Relaxed structures from a DFT study of N on S's site in free-standing monolayer 1T-SnS2

They can include metastable forms and reference structures, such as a clean host or a free molecule. Learned potentials proposed many of the starting structures, and made any amorphous part.

A slab (NS71Sn36, charge +2, net moment 1 μB), relaxed in r2SCAN+rVV10:
108
Lattice="21.931 0 0 -10.9655 18.9928 0 0 0 19" pbc="T T F"
S 0.176 4.277 7.758
S 18.208 4.181 7.883
S 3.834 4.281 7.926
S -1.829 7.428 7.937
S 20.009 0.915 7.969
S 14.509 4.253 7.973
S 1.882 7.424 7.99
S 16.429 7.389 8.023
S 7.356 4.211 8.122
S 10.956 4.207 8.132
S 5.534 7.415 8.058
S 9.156 7.386 8.1
S 12.78 7.398 8.08
S 10.977 10.548 8.109
S -3.668 10.586 8.085
S 0.006 10.585 8.074
S 3.668 10.57 8.093
S 7.322 10.55 8.1
S 14.62 10.568 8.112
S 5.473 13.717 8.136
S 9.145 13.681 8.108
S 5.436 1.043 8.191
S 9.128 1.048 8.196
S 12.807 1.04 8.19
S 16.528 1.037 8.235
S -1.84 13.748 8.159
S 1.826 13.743 8.154
S 12.797 13.745 8.162
S -5.501 13.759 8.173
S 7.289 16.846 8.15
S -7.359 16.935 8.233
S -3.682 16.898 8.209
S -0.006 16.893 8.2
S 3.663 16.902 8.203
S 10.963 16.909 8.195
S 1.636 1.09 8.274
Sn -1.691 3.241 8.95
Sn 2.059 3.302 9.257
Sn 16.276 3.251 9.321
Sn -3.632 6.352 9.399
Sn 0.016 6.393 9.36
Sn 3.708 6.386 9.473
Sn 14.606 6.364 9.506
Sn -5.476 9.51 9.542
Sn -1.827 9.524 9.503
Sn 1.834 9.523 9.525
Sn 5.554 3.171 9.584
Sn 9.149 3.167 9.633
Sn 12.75 3.161 9.601
Sn 7.338 6.343 9.566
Sn 10.969 6.338 9.576
Sn 5.496 9.506 9.56
Sn 9.149 9.493 9.576
Sn 12.802 9.498 9.572
Sn 7.304 12.629 9.586
Sn 10.984 12.63 9.595
Sn -7.313 12.67 9.617
Sn -3.663 12.679 9.611
Sn -0.006 12.675 9.6
Sn 3.65 12.657 9.598
Sn 9.147 15.72 9.586
Sn 5.471 15.783 9.642
Sn 3.62 0.012 9.719
Sn -5.5 15.842 9.681
Sn -1.84 15.831 9.665
Sn 1.816 15.824 9.658
Sn 12.767 15.83 9.678
Sn 7.343 18.843 9.67
Sn 10.791 18.949 9.726
Sn -3.669 18.99 9.671
Sn -0.014 18.984 9.669
Sn 3.64 18.976 9.693
N 20.791 1.87 10.568
S -1.773 5.123 10.684
S 1.766 5.2 10.838
S 16.545 5.183 10.884
S -3.622 8.375 10.947
S -0.006 8.387 10.933
S 3.584 2.222 11.002
S 14.707 2.177 11.027
S 5.454 5.295 10.996
S 12.844 5.281 11.018
S 3.631 8.41 10.995
S 7.309 8.435 11.034
S 10.985 8.432 11.042
S 14.666 8.402 11.015
S -1.828 11.572 11.039
S 1.819 11.58 11.046
S 7.303 2.133 11.11
S 10.981 2.123 11.114
S 9.148 5.291 11.063
S -5.475 11.582 11.058
S 5.473 11.576 11.054
S 9.141 11.585 11.051
S 12.809 11.573 11.068
S 7.305 14.713 11.072
S 10.96 14.709 11.094
S -7.331 14.781 11.126
S -3.666 14.764 11.121
S -0.006 14.757 11.111
S 3.652 14.755 11.106
S 9.094 17.709 11.146
S -1.84 17.943 11.139
S 1.823 17.942 11.145
S 5.498 17.943 11.141
S 19.286 1.824 11.242
S -9.228 18.022 11.161
S -5.51 17.965 11.158

A slab (NS71Sn36, net moment 1 μB), relaxed in r2SCAN+rVV10:
108
Lattice="21.931 0 0 -10.9655 18.9928 0 0 0 19" pbc="T T F"
S 1.878 1.028 7.947
S 20.057 1.03 7.943
S 0 4.276 7.948
S 3.665 4.226 8.044
S 18.266 4.227 8.042
S 10.967 16.872 8.036
S 5.506 1.057 8.074
S 9.143 1.055 8.121
S 12.786 1.056 8.118
S 16.425 1.058 8.067
S 7.314 4.221 8.103
S 10.965 4.219 8.119
S 14.615 4.222 8.101
S -1.84 7.404 8.071
S 1.84 7.404 8.069
S 5.486 7.388 8.098
S 9.14 7.385 8.112
S 12.791 7.386 8.113
S 16.445 7.389 8.1
S 10.966 10.548 8.108
S -3.658 10.557 8.117
S -0.001 10.56 8.11
S 3.657 10.556 8.111
S 7.309 10.55 8.11
S 14.622 10.552 8.116
S -5.479 13.713 8.117
S -1.828 13.719 8.128
S 1.825 13.718 8.123
S 5.478 13.713 8.108
S 9.137 13.712 8.091
S 12.796 13.712 8.095
S -7.299 16.864 8.07
S -3.648 16.88 8.115
S -0.002 16.883 8.128
S 3.646 16.88 8.107
S 7.3 16.864 8.062
Sn 0.001 0.055 9.424
Sn -1.781 3.139 9.427
Sn 1.779 3.138 9.429
Sn 3.651 0.003 9.494
Sn 18.28 0.003 9.485
Sn 5.461 3.164 9.541
Sn 16.469 3.165 9.536
Sn -3.644 6.313 9.538
Sn 0 6.326 9.492
Sn 3.644 6.313 9.537
Sn -9.148 15.846 9.533
Sn 9.147 15.847 9.528
Sn 7.307 0.001 9.574
Sn 10.965 0.002 9.592
Sn 14.624 0.001 9.567
Sn 9.131 3.167 9.582
Sn 12.799 3.166 9.58
Sn 7.305 6.328 9.568
Sn 10.965 6.33 9.58
Sn 14.626 6.328 9.569
Sn -5.481 9.491 9.579
Sn -1.827 9.493 9.569
Sn 1.827 9.494 9.567
Sn 5.48 9.491 9.573
Sn 9.137 9.497 9.574
Sn 12.793 9.497 9.577
Sn -7.314 12.667 9.577
Sn -3.657 12.662 9.59
Sn 0 12.661 9.59
Sn 3.656 12.662 9.583
Sn 7.314 12.667 9.569
Sn 10.965 12.668 9.561
Sn -5.486 15.83 9.571
Sn -1.829 15.828 9.593
Sn 1.828 15.828 9.589
Sn 5.485 15.83 9.562
N -0.001 2.11 10.189
S 18.354 2.104 10.949
S -9.175 18.007 10.95
S 9.172 18.007 10.945
S 3.575 2.105 10.955
S 7.279 2.115 11.032
S 14.652 2.113 11.027
S -1.784 5.21 10.952
S 1.784 5.21 10.952
S 5.46 5.264 11.016
S 9.13 5.277 11.044
S 12.801 5.276 11.043
S 16.471 5.263 11.015
S -3.643 8.413 11.027
S 0 8.412 11.009
S 3.644 8.415 11.024
S 7.306 8.437 11.038
S 10.964 8.443 11.044
S 14.624 8.436 11.042
S -5.488 11.605 11.048
S -1.828 11.597 11.05
S 1.83 11.598 11.046
S 5.487 11.606 11.041
S 9.14 11.615 11.034
S 12.787 11.615 11.038
S -7.331 14.797 11.026
S 3.666 14.776 11.044
S 7.329 14.796 11.018
S 10.964 14.798 11.007
S 1.837 17.942 11.05
S -5.511 17.952 11.013
S 5.511 17.952 11.004
S 10.966 2.115 11.051
S -3.665 14.776 11.052
S 0.001 14.772 11.057
S -1.835 17.943 11.054

A slab (NS71Sn36, net moment 1 μB), relaxed in r2SCAN+rVV10:
108
Lattice="21.931 0 0 -10.9655 18.9928 0 0 0 19" pbc="T T F"
S 19.978 0.885 7.799
S 0.185 4.28 7.784
S 18.255 4.208 7.935
S 3.842 4.285 7.947
S -1.836 7.423 7.983
S 1.871 7.414 8.029
S 7.371 4.209 8.149
S 5.538 7.409 8.089
S 9.176 7.372 8.145
S 16.436 7.374 8.091
S 7.326 10.545 8.125
S 10.984 10.534 8.128
S -3.673 10.582 8.095
S 0.005 10.577 8.094
S 3.665 10.561 8.12
S 14.626 10.557 8.124
S 9.142 13.681 8.113
S 12.795 13.741 8.147
S 7.266 16.839 8.14
S 5.44 1.047 8.184
S 9.123 1.044 8.214
S 12.775 1.041 8.237
S 16.389 0.974 8.169
S 1.668 1.095 8.227
S 11.002 4.196 8.207
S 14.633 4.181 8.211
S 12.816 7.354 8.158
S -1.843 13.74 8.157
S 1.815 13.725 8.168
S 5.465 13.711 8.155
S -5.501 13.752 8.159
S -7.354 16.927 8.198
S -3.684 16.895 8.197
S -0.024 16.887 8.208
S 3.629 16.874 8.216
S 10.969 16.919 8.158
Sn -1.692 3.144 8.923
Sn 2.039 3.297 9.255
Sn -0.012 6.363 9.41
Sn -3.625 6.298 9.482
Sn 3.699 6.378 9.503
Sn -1.833 9.504 9.52
Sn 5.548 3.165 9.593
Sn 7.347 6.336 9.595
Sn 10.998 6.32 9.643
Sn 14.655 6.315 9.629
Sn -5.471 9.485 9.565
Sn 1.827 9.51 9.551
Sn 5.499 9.504 9.583
Sn 9.159 9.49 9.599
Sn 12.816 9.483 9.597
Sn 7.305 12.646 9.599
Sn 10.983 12.644 9.591
Sn -3.669 12.67 9.603
Sn -0.011 12.666 9.608
Sn 3.652 12.662 9.618
Sn 14.61 12.669 9.604
Sn 9.133 15.77 9.566
Sn 12.741 15.859 9.648
Sn 7.305 18.962 9.568
Sn 3.589 0.012 9.684
Sn 21.684 0.033 9.665
Sn 12.81 3.142 9.707
Sn 16.453 3.134 9.652
Sn 9.167 3.159 9.665
Sn -5.515 15.843 9.656
Sn -1.845 15.828 9.658
Sn 1.816 15.821 9.67
Sn 5.478 15.818 9.655
Sn -3.677 18.989 9.667
Sn -0.009 18.982 9.692
Sn 3.649 18.976 9.71
N -1.09 1.913 10.54
S -1.75 5.11 10.734
S 1.789 5.199 10.86
S 3.578 2.213 10.994
S 5.461 5.289 11.015
S -3.608 8.402 10.98
S 0.007 8.391 10.963
S 3.64 8.409 11.019
S -1.831 11.58 11.042
S 7.285 2.124 11.119
S 9.137 5.288 11.102
S 12.823 5.283 11.125
S 16.539 5.355 11.069
S 7.313 8.434 11.057
S 10.98 8.442 11.078
S 14.653 8.44 11.06
S -5.481 11.593 11.054
S 1.818 11.576 11.06
S 5.476 11.571 11.07
S 9.145 11.588 11.057
S 12.804 11.587 11.065
S -0.021 14.745 11.112
S 3.653 14.741 11.117
S 7.306 14.71 11.074
S 10.959 14.713 11.071
S -7.345 14.789 11.096
S -3.678 14.764 11.103
S 9.082 17.718 11.098
S -1.86 17.931 11.14
S 5.5 17.93 11.13
S -9.244 18.031 11.104
S -5.527 17.965 11.131
S 19.299 1.728 11.216
S 10.948 2.108 11.16
S 14.579 2.071 11.193
S 1.804 17.912 11.159

A slab (NS71Sn36, charge +1), relaxed in r2SCAN+rVV10:
108
Lattice="21.931 0 0 -10.9655 18.9928 0 0 0 19" pbc="T T F"
S 19.994 0.867 7.839
S 0.166 4.259 7.754
S 18.24 4.143 7.882
S 14.518 4.25 7.925
S 3.825 4.277 7.897
S -1.832 7.414 7.915
S 1.866 7.408 7.97
S 5.523 7.415 8.015
S 9.153 7.389 8.041
S 12.789 7.396 8.027
S 16.447 7.37 7.993
S -3.665 10.573 8.048
S 0.001 10.572 8.039
S 5.432 1.038 8.141
S 9.119 1.041 8.128
S 12.791 1.033 8.12
S 16.462 1.024 8.12
S 7.349 4.209 8.064
S 10.956 4.205 8.064
S 3.661 10.565 8.056
S 7.318 10.561 8.058
S 10.977 10.557 8.062
S 14.627 10.561 8.068
S -5.5 13.748 8.127
S -1.843 13.733 8.109
S 1.82 13.729 8.106
S 5.473 13.725 8.106
S 9.142 13.707 8.087
S 12.798 13.748 8.126
S -3.686 16.886 8.15
S -0.013 16.878 8.135
S 3.652 16.881 8.144
S 7.279 16.881 8.149
S 1.654 1.085 8.234
S -7.355 16.924 8.189
S 10.972 16.927 8.18
Sn -1.669 3.107 8.953
Sn 2.042 3.29 9.23
Sn 16.294 3.214 9.261
Sn -3.615 6.306 9.388
Sn -0.004 6.353 9.35
Sn 3.698 6.377 9.443
Sn 5.546 3.164 9.535
Sn 12.759 3.152 9.532
Sn 7.334 6.341 9.507
Sn 10.971 6.334 9.51
Sn 14.617 6.346 9.461
Sn -5.472 9.491 9.502
Sn -1.829 9.501 9.471
Sn 1.828 9.51 9.491
Sn 5.493 9.508 9.514
Sn 9.148 9.5 9.52
Sn 12.803 9.495 9.518
Sn 9.149 3.162 9.562
Sn 7.303 12.649 9.552
Sn 10.981 12.646 9.556
Sn -3.666 12.669 9.566
Sn -0.008 12.665 9.555
Sn 3.653 12.663 9.557
Sn 14.613 12.669 9.572
Sn -5.508 15.839 9.63
Sn -1.843 15.825 9.604
Sn 1.82 15.822 9.599
Sn 5.486 15.817 9.615
Sn 9.141 15.766 9.57
Sn 12.752 15.85 9.65
Sn -3.676 18.985 9.607
Sn -0.015 18.978 9.595
Sn 3.649 18.97 9.615
Sn 7.353 18.963 9.638
Sn 3.602 0.008 9.673
Sn 21.718 0.019 9.715
N -1.042 1.899 10.57
S -1.775 5.106 10.671
S 1.782 5.196 10.818
S 16.525 5.16 10.842
S 5.467 5.294 10.948
S -3.628 8.367 10.915
S -0.006 8.382 10.904
S 7.31 2.129 11.046
S 10.977 2.12 11.041
S 3.598 2.218 10.965
S 14.695 2.169 10.964
S 9.149 5.287 10.994
S 12.831 5.273 10.956
S 3.637 8.408 10.957
S 7.313 8.431 10.978
S 10.982 8.426 10.981
S 14.658 8.393 10.966
S -5.478 11.574 11.011
S -1.83 11.567 10.996
S 1.818 11.577 11.002
S 5.471 11.571 11.012
S 9.141 11.578 11.005
S 12.809 11.562 11.019
S 7.298 14.708 11.048
S 10.965 14.697 11.064
S -7.328 14.775 11.08
S -3.665 14.761 11.065
S -0.01 14.756 11.053
S 3.645 14.757 11.057
S 9.096 17.702 11.131
S -1.842 17.94 11.07
S 1.812 17.943 11.072
S -9.217 18.021 11.122
S -5.503 17.963 11.101
S 5.47 17.958 11.088
S 19.333 1.753 11.246

A slab (NS71Sn36, charge +1), relaxed in r2SCAN+rVV10:
108
Lattice="21.931 0 0 -10.9655 18.9928 0 0 0 19" pbc="T T F"
S 1.057 1.201 7.679
S 20.857 1.203 7.679
S -0.004 4.494 8.019
S 3.578 4.167 8.138
S 18.345 4.168 8.138
S 9.124 1.043 8.203
S 12.801 1.043 8.203
S 7.287 4.204 8.164
S 10.962 4.216 8.182
S 14.637 4.204 8.165
S 5.463 7.383 8.194
S 9.13 7.394 8.199
S 12.794 7.394 8.199
S 16.461 7.383 8.194
S -1.844 7.466 8.188
S 1.837 7.466 8.189
S -3.672 10.588 8.243
S -0.003 10.583 8.247
S 3.666 10.588 8.244
S 5.401 0.976 8.267
S 16.525 0.977 8.267
S 7.31 10.572 8.252
S 10.962 10.581 8.258
S 14.614 10.572 8.252
S -5.512 13.746 8.283
S -1.839 13.73 8.269
S 1.834 13.73 8.27
S 5.506 13.746 8.285
S 9.146 13.767 8.32
S 12.778 13.767 8.32
S -3.686 16.877 8.287
S -0.003 16.874 8.251
S 3.68 16.877 8.289
S -7.353 16.963 8.37
S 7.346 16.962 8.371
S 10.962 16.99 8.432
Sn -1.612 3.169 9.52
Sn 1.604 3.171 9.521
Sn 5.419 3.17 9.593
Sn 9.121 3.175 9.645
Sn 12.804 3.175 9.646
Sn 16.506 3.171 9.594
Sn -3.615 6.31 9.629
Sn 3.608 6.31 9.629
Sn 7.288 6.322 9.64
Sn 10.962 6.329 9.649
Sn 14.636 6.322 9.64
Sn -0.004 6.4 9.642
Sn 7.346 0.007 9.707
Sn 10.963 0.005 9.684
Sn 14.58 0.007 9.708
Sn -1.84 9.515 9.703
Sn 1.833 9.515 9.703
Sn 5.473 9.485 9.697
Sn 9.132 9.488 9.696
Sn 12.792 9.488 9.696
Sn 16.451 9.485 9.696
Sn -3.66 12.657 9.735
Sn -0.003 12.663 9.728
Sn 3.654 12.657 9.737
Sn -1.824 15.823 9.736
Sn 1.818 15.823 9.737
Sn 7.317 12.659 9.753
Sn 10.962 12.661 9.766
Sn 14.607 12.659 9.752
Sn -5.469 15.794 9.779
Sn 5.464 15.794 9.781
Sn 9.164 15.849 9.823
Sn 12.76 15.848 9.823
Sn -0.001 0.18 9.897
Sn -7.143 18.89 9.968
Sn 7.139 18.891 9.967
N -0.004 2.194 10.529
S 3.462 2.107 11.003
S 18.462 2.108 11.005
S 7.252 2.126 11.109
S 10.962 2.123 11.117
S 14.672 2.126 11.109
S -1.793 5.224 11.065
S 1.786 5.224 11.066
S 5.437 5.239 11.085
S 16.487 5.24 11.086
S 9.119 5.267 11.109
S 12.805 5.267 11.109
S -3.655 8.41 11.143
S 3.649 8.41 11.143
S 7.298 8.411 11.142
S 10.962 8.419 11.147
S 14.626 8.412 11.142
S -0.003 8.448 11.156
S -5.489 11.599 11.192
S -1.833 11.605 11.192
S 1.826 11.605 11.193
S 5.482 11.598 11.193
S 9.134 11.59 11.206
S 12.791 11.591 11.205
S -7.315 14.795 11.244
S -3.643 14.761 11.22
S -0.003 14.775 11.203
S 3.637 14.761 11.222
S 7.309 14.795 11.246
S -1.814 17.955 11.178
S 1.808 17.955 11.179
S 10.963 14.773 11.29
S -5.371 17.899 11.321
S 5.366 17.9 11.321
S -9.142 18.045 11.271
S 9.137 18.047 11.27

A slab (NS71Sn36, charge +1), relaxed in r2SCAN+rVV10:
108
Lattice="21.931 0 0 -10.9655 18.9928 0 0 0 19" pbc="T T F"
S 1.897 1.015 7.92
S 20.034 1.01 7.914
S 0.005 4.304 7.91
S 3.662 4.223 8.038
S 18.272 4.222 8.031
S 10.966 16.877 8.04
S 5.515 1.053 8.075
S 9.149 1.059 8.144
S 12.781 1.058 8.143
S 16.414 1.052 8.071
S 7.32 4.222 8.116
S 10.966 4.22 8.144
S 14.612 4.221 8.113
S -1.842 7.419 8.064
S 1.845 7.419 8.066
S 5.491 7.394 8.112
S 9.142 7.388 8.136
S 12.79 7.388 8.134
S 16.443 7.394 8.109
S 10.966 10.548 8.134
S -3.663 10.562 8.135
S 0.001 10.569 8.127
S 3.665 10.562 8.137
S 7.312 10.552 8.141
S 14.621 10.552 8.139
S -5.48 13.709 8.139
S 5.48 13.707 8.14
S 9.135 13.709 8.114
S 12.796 13.71 8.114
S -7.292 16.858 8.074
S -3.643 16.877 8.134
S 3.642 16.876 8.133
S 7.291 16.853 8.072
S -1.829 13.719 8.155
S 1.83 13.718 8.156
S 0 16.886 8.158
Sn -0.002 0.077 9.411
Sn -1.755 3.125 9.398
Sn 1.76 3.13 9.409
Sn 3.654 0.002 9.487
Sn 18.277 0 9.479
Sn 5.455 3.163 9.536
Sn 16.478 3.162 9.531
Sn -3.636 6.309 9.526
Sn 0.001 6.332 9.472
Sn 3.639 6.311 9.531
Sn -9.149 15.853 9.536
Sn 9.148 15.852 9.535
Sn 7.31 -0.001 9.591
Sn 10.966 -0.001 9.63
Sn 14.622 -0.002 9.59
Sn 9.132 3.167 9.614
Sn 12.801 3.167 9.612
Sn 7.307 6.33 9.584
Sn 10.967 6.333 9.607
Sn 14.626 6.329 9.58
Sn -5.479 9.49 9.605
Sn -1.825 9.498 9.581
Sn 1.826 9.498 9.583
Sn 5.481 9.491 9.608
Sn 9.14 9.496 9.606
Sn 12.792 9.495 9.604
Sn -7.314 12.667 9.608
Sn -3.653 12.664 9.624
Sn 0 12.665 9.618
Sn 3.654 12.664 9.626
Sn 7.315 12.667 9.61
Sn 10.966 12.666 9.583
Sn -5.481 15.83 9.589
Sn -1.826 15.828 9.622
Sn 1.826 15.827 9.622
Sn 5.481 15.829 9.589
N 0.002 2.111 10.141
S 3.56 2.107 10.946
S 18.375 2.106 10.939
S -1.773 5.196 10.935
S 1.776 5.201 10.94
S -9.181 18.022 10.946
S 9.178 18.021 10.945
S 7.266 2.116 11.047
S 14.668 2.116 11.044
S 5.452 5.26 11.023
S 16.483 5.258 11.018
S -3.635 8.4 11.038
S 0 8.398 11.017
S 3.637 8.402 11.041
S -7.336 14.808 11.044
S 7.336 14.808 11.044
S 10.966 14.807 11.024
S -5.52 17.96 11.027
S 5.522 17.96 11.024
S 10.967 2.115 11.081
S 9.127 5.278 11.069
S 12.807 5.277 11.067
S 7.305 8.432 11.066
S 10.967 8.442 11.074
S 14.629 8.431 11.064
S -5.485 11.604 11.075
S -1.826 11.59 11.076
S 1.825 11.59 11.077
S 5.486 11.605 11.077
S 9.144 11.617 11.067
S 12.788 11.616 11.066
S -3.668 14.781 11.08
S 0 14.772 11.09
S 3.668 14.782 11.08
S -1.843 17.945 11.083
S 1.843 17.945 11.082

A slab (NS71Sn36, charge +2, net moment 1 μB), relaxed in HSE06:
108
Lattice="21.9573 0 0 -10.9787 19.0156 0 0 0 19" pbc="T T F"
S 0.164 4.273 7.768
S 18.232 4.18 7.893
S 3.844 4.291 7.92
S -1.833 7.432 7.947
S 20.024 0.913 7.98
S 14.51 4.265 7.965
S 1.88 7.428 7.998
S 16.447 7.394 8.03
S 7.363 4.219 8.127
S 10.963 4.215 8.137
S 5.54 7.428 8.066
S 9.162 7.399 8.111
S 12.788 7.412 8.086
S -3.674 10.595 8.094
S 0.003 10.595 8.084
S 3.67 10.582 8.106
S 7.328 10.567 8.117
S 10.985 10.564 8.122
S 14.634 10.58 8.121
S 9.152 13.7 8.129
S 5.443 1.044 8.197
S 9.138 1.048 8.202
S 12.82 1.04 8.199
S 5.477 13.733 8.156
S -5.51 13.775 8.182
S -1.844 13.762 8.169
S 1.827 13.76 8.168
S 12.808 13.762 8.174
S -3.689 16.916 8.216
S -0.007 16.911 8.21
S 3.667 16.924 8.222
S 7.294 16.864 8.172
S 10.97 16.927 8.208
S -7.371 16.958 8.244
S 16.553 1.042 8.26
S 1.634 1.095 8.285
Sn -1.698 3.232 8.953
Sn 2.071 3.309 9.233
Sn 16.273 3.263 9.295
Sn -3.639 6.353 9.391
Sn 0.012 6.394 9.354
Sn 3.711 6.395 9.462
Sn 14.616 6.375 9.492
Sn -5.485 9.52 9.534
Sn -1.832 9.532 9.496
Sn 1.833 9.532 9.519
Sn 5.563 3.172 9.573
Sn 9.156 3.171 9.623
Sn 12.754 3.164 9.591
Sn 10.977 6.348 9.569
Sn 7.344 6.352 9.56
Sn 5.499 9.518 9.557
Sn 9.157 9.507 9.575
Sn 12.813 9.512 9.566
Sn 7.309 12.645 9.592
Sn 10.995 12.647 9.595
Sn -7.324 12.685 9.61
Sn -3.67 12.693 9.604
Sn -0.009 12.689 9.595
Sn 3.651 12.671 9.598
Sn 9.156 15.738 9.593
Sn 5.475 15.802 9.648
Sn 3.624 0.014 9.713
Sn -1.845 15.849 9.658
Sn 1.816 15.843 9.656
Sn 12.78 15.85 9.673
Sn -5.509 15.861 9.674
Sn 7.358 18.86 9.678
Sn -3.674 19.012 9.661
Sn -0.017 19.006 9.66
Sn 3.641 19.002 9.694
Sn 10.799 18.971 9.72
N 20.827 1.852 10.559
S -1.778 5.124 10.664
S 1.772 5.198 10.807
S 16.554 5.182 10.853
S -3.63 8.381 10.923
S -0.009 8.392 10.91
S 3.594 2.228 10.971
S 14.709 2.189 10.998
S 5.458 5.3 10.969
S 9.155 5.297 11.039
S 12.856 5.288 10.99
S 3.632 8.418 10.972
S 7.315 8.444 11.015
S 10.997 8.442 11.022
S 14.68 8.412 10.99
S -5.483 11.594 11.034
S -1.833 11.584 11.016
S 1.817 11.591 11.026
S 5.474 11.588 11.039
S 9.151 11.599 11.037
S 12.825 11.587 11.048
S 7.311 2.134 11.084
S 10.987 2.126 11.09
S 7.311 14.731 11.063
S 10.976 14.727 11.079
S -7.341 14.8 11.103
S -3.672 14.781 11.097
S -0.01 14.774 11.09
S 3.652 14.773 11.091
S 9.109 17.729 11.137
S -9.242 18.048 11.136
S -5.517 17.987 11.133
S -1.845 17.964 11.115
S 1.821 17.965 11.126
S 5.504 17.969 11.129
S 19.331 1.809 11.232

A slab (NS71Sn36, net moment 1 μB), relaxed in HSE06:
108
Lattice="21.9573 0 0 -10.9787 19.0156 0 0 0 19" pbc="T T F"
S 1.875 1.03 7.968
S 20.082 1.03 7.97
S -0.001 4.278 7.969
S 5.509 1.059 8.086
S 9.153 1.058 8.128
S 12.804 1.058 8.128
S 16.449 1.059 8.088
S 3.667 4.23 8.061
S 7.322 4.228 8.116
S 10.979 4.226 8.131
S 14.634 4.228 8.116
S 18.289 4.23 8.062
S -1.842 7.41 8.087
S 1.842 7.41 8.087
S 5.493 7.397 8.116
S 9.15 7.396 8.129
S 12.807 7.396 8.129
S 16.464 7.397 8.116
S -3.663 10.567 8.129
S 0 10.569 8.122
S 3.663 10.567 8.129
S 7.319 10.565 8.132
S 10.978 10.563 8.13
S 14.638 10.564 8.132
S -5.488 13.729 8.129
S -1.83 13.733 8.134
S 1.831 13.733 8.135
S 5.489 13.729 8.13
S 9.149 13.73 8.118
S 12.808 13.73 8.117
S -7.312 16.885 8.087
S -3.655 16.9 8.121
S 0 16.903 8.134
S 3.655 16.9 8.123
S 7.312 16.885 8.089
S 10.979 16.894 8.063
Sn 0.001 0.055 9.436
Sn -1.783 3.142 9.437
Sn 1.782 3.142 9.435
Sn 3.654 0.004 9.493
Sn 18.304 0.004 9.496
Sn 5.468 3.168 9.538
Sn 16.489 3.169 9.539
Sn -3.649 6.32 9.539
Sn 0.001 6.332 9.495
Sn 3.649 6.32 9.539
Sn -9.159 15.865 9.54
Sn 9.159 15.866 9.541
Sn 7.316 0.001 9.566
Sn 10.979 0.002 9.583
Sn 14.642 0.001 9.567
Sn 9.143 3.17 9.576
Sn 12.814 3.17 9.577
Sn 7.314 6.336 9.568
Sn 10.978 6.338 9.579
Sn 14.643 6.336 9.568
Sn -5.487 9.502 9.577
Sn -1.829 9.504 9.566
Sn 1.829 9.504 9.567
Sn 5.487 9.502 9.577
Sn 9.148 9.508 9.58
Sn 12.809 9.508 9.58
Sn -7.323 12.682 9.577
Sn -3.661 12.676 9.583
Sn 0 12.676 9.582
Sn 3.661 12.676 9.584
Sn 7.323 12.682 9.578
Sn 10.979 12.683 9.569
Sn -5.492 15.849 9.566
Sn -1.831 15.847 9.582
Sn 1.831 15.847 9.582
Sn 5.492 15.849 9.568
N 0 2.113 10.189
S 3.583 2.108 10.941
S 18.375 2.109 10.943
S -1.787 5.217 10.942
S 1.787 5.217 10.941
S -9.183 18.029 10.942
S 9.184 18.029 10.943
S 7.29 2.116 11.01
S 10.978 2.116 11.029
S 14.667 2.116 11.011
S 5.467 5.269 11.001
S 9.141 5.281 11.026
S 12.816 5.281 11.026
S 16.49 5.27 11.001
S -3.648 8.424 11.01
S 0 8.422 10.993
S 3.647 8.424 11.011
S 7.314 8.445 11.026
S 14.643 8.445 11.026
S 10.979 8.451 11.031
S -5.492 11.619 11.029
S -1.83 11.612 11.028
S 1.829 11.612 11.028
S 5.492 11.619 11.03
S 9.152 11.627 11.027
S 12.806 11.628 11.027
S -7.336 14.814 11.011
S -3.666 14.794 11.027
S 0 14.79 11.032
S 3.666 14.795 11.028
S 7.336 14.814 11.012
S 10.979 14.816 11.002
S -5.514 17.974 10.992
S -1.837 17.963 11.027
S 1.837 17.963 11.028
S 5.514 17.974 10.994
